Relaxed surfaces of CTa2Fe6 (I4/mmm)

Miller indices refer to the conventional cell with roughly a = 4.3 Å, c = 12.2 Å. A slab's termination, or an adsorbate's site, needn't be the most stable one. Unless it was free, the lattice is the bulk crystal's, which may come from another functional.

A (001) slab (2 C, 12 Fe and 4 Ta atoms, net moment 30.1 μB), relaxed in r2SCAN with the first 8 atoms held:
18
Lattice="4.288 0 0 0 4.288 0 0 0 25.5322" pbc="T T F"
Fe 2.144 2.144 10.26
C 0 0 11.931
Ta 2.144 0 11.931
Ta 0 2.144 11.931
Fe 2.144 2.144 13.601
Fe 0 0 13.812
Fe 2.144 0 15.007
Fe 0 2.144 15.007
Fe 0 0 7.565
Fe 2.144 2.144 7.563
Fe 2.144 0 8.814
Fe 0 2.144 8.814
Fe 0 0 10.037
Fe 2.144 2.144 16.258
Fe 0 0 16.434
Ta 2.144 0 17.894
Ta 0 2.144 17.894
C 2.144 2.144 18.404

A (100) slab (5 C, 30 Fe and 10 Ta atoms, net moment 70.8 μB), relaxed in r2SCAN:
45
Lattice="4.288 0 0 0 12.3026 0 0 0 23.476" pbc="T T F"
C 0 0 7.187
Ta 2.144 0 7.526
Fe 0 1.875 7.55
Ta 2.144 6.151 7.507
Fe 0 10.428 7.55
Fe 2.144 3.135 7.564
Fe 0 4.49 7.604
Fe 0 7.813 7.604
Fe 2.144 9.168 7.564
Ta 0 0 9.586
Fe 2.144 1.644 9.569
Fe 0 3.062 9.633
Fe 2.144 4.263 9.632
C 2.144 6.151 9.561
Fe 2.144 8.04 9.632
Fe 0 9.241 9.633
Fe 2.144 10.659 9.569
Ta 0 6.151 9.66
C 0 0 11.738
Ta 2.144 0 11.738
Fe 0 1.869 11.738
Fe 2.144 3.048 11.738
Fe 0 4.467 11.738
Ta 2.144 6.151 11.738
Fe 0 7.836 11.738
Fe 2.144 9.255 11.738
Fe 0 10.434 11.738
Fe 0 3.062 13.843
Fe 2.144 4.263 13.844
Ta 0 6.151 13.816
Fe 2.144 8.04 13.844
Fe 0 9.241 13.843
Ta 0 0 13.89
Fe 2.144 1.644 13.907
C 2.144 6.151 13.915
Fe 2.144 10.659 13.907
Fe 0 1.875 15.926
Fe 2.144 3.135 15.912
Fe 0 4.49 15.872
Fe 0 7.813 15.872
Fe 2.144 9.168 15.912
Fe 0 10.428 15.926
Ta 2.144 0 15.95
Ta 2.144 6.151 15.969
C 0 0 16.289

A (101) slab (6 C, 36 Fe and 12 Ta atoms, net moment 85.1 μB), relaxed in r2SCAN:
54
Lattice="4.288 0 0 0 13.0285 0 0 0 27.0473" pbc="T T F"
Ta 0 1.119 7.665
Fe 0 8.833 8.229
Fe 2.144 2.271 8.288
Fe 0 3.513 8.686
Fe 2.144 10.06 8.685
Fe 0 11.109 8.915
Fe 2.144 4.638 8.971
C 2.144 6.478 9.196
C 0 12.935 9.32
Ta 0 6.397 9.501
Ta 2.144 12.965 9.49
Fe 2.144 8.166 10.035
Fe 0 1.673 10.189
Fe 2.144 2.856 10.601
Fe 0 9.342 10.571
Fe 0 4.232 10.986
Fe 2.144 10.719 10.999
Ta 2.144 5.803 11.483
Ta 0 12.298 11.481
Fe 2.144 0.832 12.042
Fe 0 7.349 12.029
Fe 0 2.198 12.54
Fe 2.144 8.702 12.505
Fe 0 9.823 12.933
Fe 2.144 3.329 12.952
Ta 0 5.102 13.518
C 2.144 5.118 13.514
C 0 11.602 13.534
Ta 2.144 11.619 13.53
Fe 0 0.363 14.096
Fe 2.144 6.897 14.114
Fe 2.144 1.494 14.507
Fe 0 8.019 14.543
Fe 0 2.86 15.005
Fe 2.144 9.371 15.018
Ta 2.144 4.422 15.566
Ta 0 10.917 15.564
Fe 0 6.002 16.048
Fe 2.144 12.489 16.061
Fe 0 0.836 16.446
Fe 2.144 7.379 16.476
Fe 2.144 2.019 16.859
Fe 0 8.554 17.012
Ta 2.144 10.323 17.546
Ta 0 3.755 17.557
C 2.144 3.785 17.728
C 0 10.242 17.851
Fe 2.144 5.611 18.132
Fe 0 12.082 18.076
Fe 2.144 0.179 18.361
Fe 0 6.661 18.362
Fe 0 1.421 18.76
Fe 2.144 7.887 18.818
Ta 2.144 2.573 19.382

A (103) slab (8 C, 48 Fe and 16 Ta atoms, net moment 115.8 μB), relaxed in r2SCAN:
72
Lattice="4.288 0 0 0 17.7999 0 0 0 26.7548" pbc="T T F"
Fe 2.144 7.114 7.844
Fe 0 16.046 7.84
Ta 0 1.962 7.863
Fe 2.144 4.771 8.336
Fe 0 13.768 8.302
C 0 0.007 8.531
C 2.144 8.817 8.645
Fe 0 11.404 8.87
Ta 2.144 0.023 8.955
Fe 2.144 2.547 8.969
Ta 0 8.767 8.979
Fe 2.144 15.027 9.088
Fe 0 6.091 9.175
Fe 2.144 12.554 9.642
Fe 0 3.646 9.78
Fe 2.144 10.167 10.044
Fe 0 1.192 10.266
Ta 2.144 7.322 10.428
Ta 0 16.28 10.365
Fe 0 13.329 10.542
Fe 2.144 4.442 10.645
Fe 0 10.939 11.155
Fe 2.144 2.056 11.277
Fe 0 8.48 11.564
Fe 2.144 17.395 11.566
C 0 14.709 11.825
C 2.144 5.809 11.934
Ta 2.144 14.725 11.873
Ta 0 5.815 11.961
Fe 2.144 11.968 12.13
Fe 0 3.082 12.247
Fe 0 0.578 12.645
Fe 2.144 9.473 12.582
Fe 0 16.022 13.187
Fe 2.144 7.147 13.266
Ta 0 13.149 13.329
Ta 2.144 4.254 13.425
Fe 0 10.256 13.489
Fe 2.144 1.381 13.568
Fe 2.144 16.825 14.11
Fe 0 7.93 14.173
Fe 2.144 14.321 14.508
Fe 0 5.435 14.624
C 0 11.594 14.821
Ta 2.144 11.588 14.794
Ta 0 2.678 14.881
C 2.144 2.694 14.93
Fe 0 0.008 15.188
Fe 2.144 8.923 15.191
Fe 0 15.347 15.478
Fe 2.144 6.464 15.599
Fe 0 12.961 16.11
Fe 2.144 4.074 16.213
Ta 0 10.081 16.327
Ta 2.144 1.123 16.39
Fe 2.144 16.211 16.489
Fe 0 7.236 16.71
Fe 2.144 13.757 16.975
Fe 0 4.849 17.113
Fe 2.144 11.312 17.58
Fe 0 2.376 17.666
Ta 2.144 8.636 17.776
Fe 0 14.856 17.785
Ta 0 17.38 17.8
Fe 2.144 5.999 17.885
C 0 8.586 18.11
C 2.144 17.396 18.224
Fe 0 12.632 18.418
Fe 2.144 3.635 18.453
Fe 2.144 1.357 18.915
Fe 0 10.289 18.911
Ta 2.144 15.441 18.892
